Relaxed surfaces of MgPt2Li (Fm-3m)

Miller indices refer to the conventional cell with roughly a = 6.1 Å. A slab's termination, or an adsorbate's site, needn't be the most stable one. Unless it was free, the lattice is the bulk crystal's, which may come from another functional.

A (110) slab (7 Li, 7 Mg and 14 Pt atoms), relaxed in r2SCAN:
28
Lattice="4.3039 0 0 0 6.0866 0 0 0 27.2317" pbc="T T F"
Li 0 3.043 6.926
Mg 0 0 6.993
Pt 2.152 1.528 7.311
Pt 2.152 4.558 7.311
Li 2.152 0 9.341
Pt 0 1.518 9.263
Pt 0 4.568 9.263
Mg 2.152 3.043 9.399
Mg 0 0 11.428
Li 0 3.043 11.443
Pt 2.152 1.508 11.497
Pt 2.152 4.579 11.497
Li 2.152 0 13.616
Pt 0 1.51 13.616
Mg 2.152 3.043 13.616
Pt 0 4.576 13.616
Pt 2.152 1.508 15.735
Pt 2.152 4.579 15.735
Mg 0 0 15.804
Li 0 3.043 15.788
Mg 2.152 3.043 17.833
Li 2.152 0 17.891
Pt 0 1.518 17.969
Pt 0 4.568 17.969
Pt 2.152 1.528 19.92
Pt 2.152 4.558 19.92
Mg 0 0 20.239
Li 0 3.043 20.305

A (331) slab (16 Li, 16 Mg and 32 Pt atoms), relaxed in r2SCAN:
64
Lattice="8.6078 0 0 2.1519 9.3801 0 0 0 25.4909" pbc="T T F"
Li 4.751 2.867 7.047
Pt 2.64 1.209 7.747
Mg 6.886 9.14 7.727
Mg 2.592 9.201 7.68
Pt 6.859 1.201 7.783
Li 2.568 6.262 8.237
Li 6.856 6.273 8.336
Pt 4.735 7.726 8.331
Pt 9.068 7.746 8.336
Pt 4.71 4.95 8.918
Pt 9.027 5.002 8.968
Mg 2.513 3.456 9.102
Mg 6.857 3.455 9.159
Pt 4.665 1.985 9.511
Pt 8.981 1.965 9.46
Li 2.427 0.429 10.006
Li 6.714 0.427 10.027
Pt 2.42 8.339 10.267
Pt 6.703 8.331 10.305
Mg 4.515 6.862 10.73
Mg 8.818 6.879 10.742
Pt 2.361 5.378 11.005
Pt 6.655 5.372 11.034
Li 4.454 3.916 11.327
Li 8.764 3.908 11.312
Pt 2.282 2.5 11.648
Pt 6.565 2.502 11.686
Mg 4.394 1.008 12.001
Mg 8.705 1.016 11.954
Pt 4.36 8.921 12.372
Pt 8.665 8.927 12.373
Li 2.157 7.409 12.73
Li 6.451 7.401 12.761
Pt 4.248 5.889 13.119
Pt 8.55 5.884 13.118
Mg 2.061 4.423 13.49
Mg 6.359 4.415 13.537
Pt 4.174 2.93 13.843
Pt 8.498 2.928 13.805
Li 2.001 1.514 14.164
Li 6.299 1.522 14.179
Pt 4.095 0.052 14.486
Pt 8.408 0.059 14.457
Mg 8.398 7.931 14.749
Mg 4.093 7.948 14.761
Pt 1.904 6.48 15.186
Pt 6.188 6.472 15.224
Li 4.029 5.002 15.485
Li 8.349 5.003 15.464
Pt 1.791 3.446 15.98
Pt 6.082 3.466 16.031
Mg 8.207 1.975 16.332
Mg 3.943 1.975 16.389
Pt 6.037 0.429 16.523
Pt 1.746 0.48 16.573
Pt 3.873 7.084 17.16
Pt 8.148 7.065 17.155
Li 10.36 8.538 17.155
Li 6.04 8.549 17.254
Pt 3.816 4.222 17.744
Pt 8.205 4.229 17.708
Mg 6.016 5.61 17.811
Mg 1.722 5.671 17.764
Li 1.705 2.563 18.444

A (211) slab (9 Li, 9 Mg and 18 Pt atoms), relaxed in r2SCAN with the first 12 atoms held:
36
Lattice="4.3039 0 0 0 10.5424 0 0 0 24.2594" pbc="T T F"
Mg 0 0 10.887
Pt 0 2.636 10.887
Li 0 5.271 10.887
Pt 0 7.907 10.887
Li 2.152 1.757 12.13
Pt 2.152 4.393 12.13
Mg 2.152 7.028 12.13
Pt 2.152 9.664 12.13
Pt 0 0.879 13.372
Mg 0 3.514 13.372
Pt 0 6.15 13.372
Li 0 8.785 13.372
Li 2.152 6.247 6.77
Mg 2.152 1.018 7.002
Pt 2.152 3.707 7.144
Pt 2.152 8.945 7.289
Pt 0 4.983 8.203
Pt 0 10.342 8.231
Li 0 2.396 8.297
Mg 0 7.632 8.265
Pt 2.152 6.431 9.451
Pt 2.152 1.121 9.61
Mg 2.152 3.764 9.646
Li 2.152 9.026 9.69
Pt 2.152 2.394 14.649
Li 2.152 5.031 14.569
Mg 2.152 10.292 14.614
Pt 2.152 7.625 14.808
Li 0 1.118 15.963
Pt 0 3.714 16.029
Mg 0 6.425 15.995
Pt 0 9.073 16.056
Pt 2.152 5.112 16.971
Pt 2.152 10.35 17.115
Mg 2.152 2.496 17.257
Li 2.152 7.81 17.49

A (111) slab (8 Li, 8 Mg and 16 Pt atoms), relaxed in r2SCAN with the first 14 atoms held:
32
Lattice="4.3039 0 0 0 7.4546 0 0 0 28.3765" pbc="T T F"
Li 2.152 1.242 11.553
Li 0 4.97 11.553
Pt 0 0 12.431
Pt 2.152 3.727 12.431
Mg 0 2.485 13.31
Mg 2.152 6.212 13.31
Pt 2.152 1.242 14.188
Pt 0 4.97 14.188
Li 0 0 15.067
Li 2.152 3.727 15.067
Pt 0 2.485 15.945
Pt 2.152 6.212 15.945
Mg 2.152 1.242 16.824
Mg 0 4.97 16.824
Pt 0 7.411 7.484
Li 2.152 6.027 7.825
Li 0 2.55 7.917
Pt 2.152 1.146 8.835
Pt 0 5.036 9.009
Mg 2.152 3.663 9.663
Mg 0 0.049 9.927
Pt 0 2.539 10.618
Pt 2.152 6.147 10.695
Pt 0 0.03 17.692
Pt 2.152 3.704 17.754
Li 2.152 6.182 18.449
Li 0 2.514 18.651
Pt 2.152 1.19 19.419
Pt 0 5.003 19.481
Mg 2.152 3.597 20.405
Mg 0 0.179 20.516
Pt 2.152 6.189 20.807
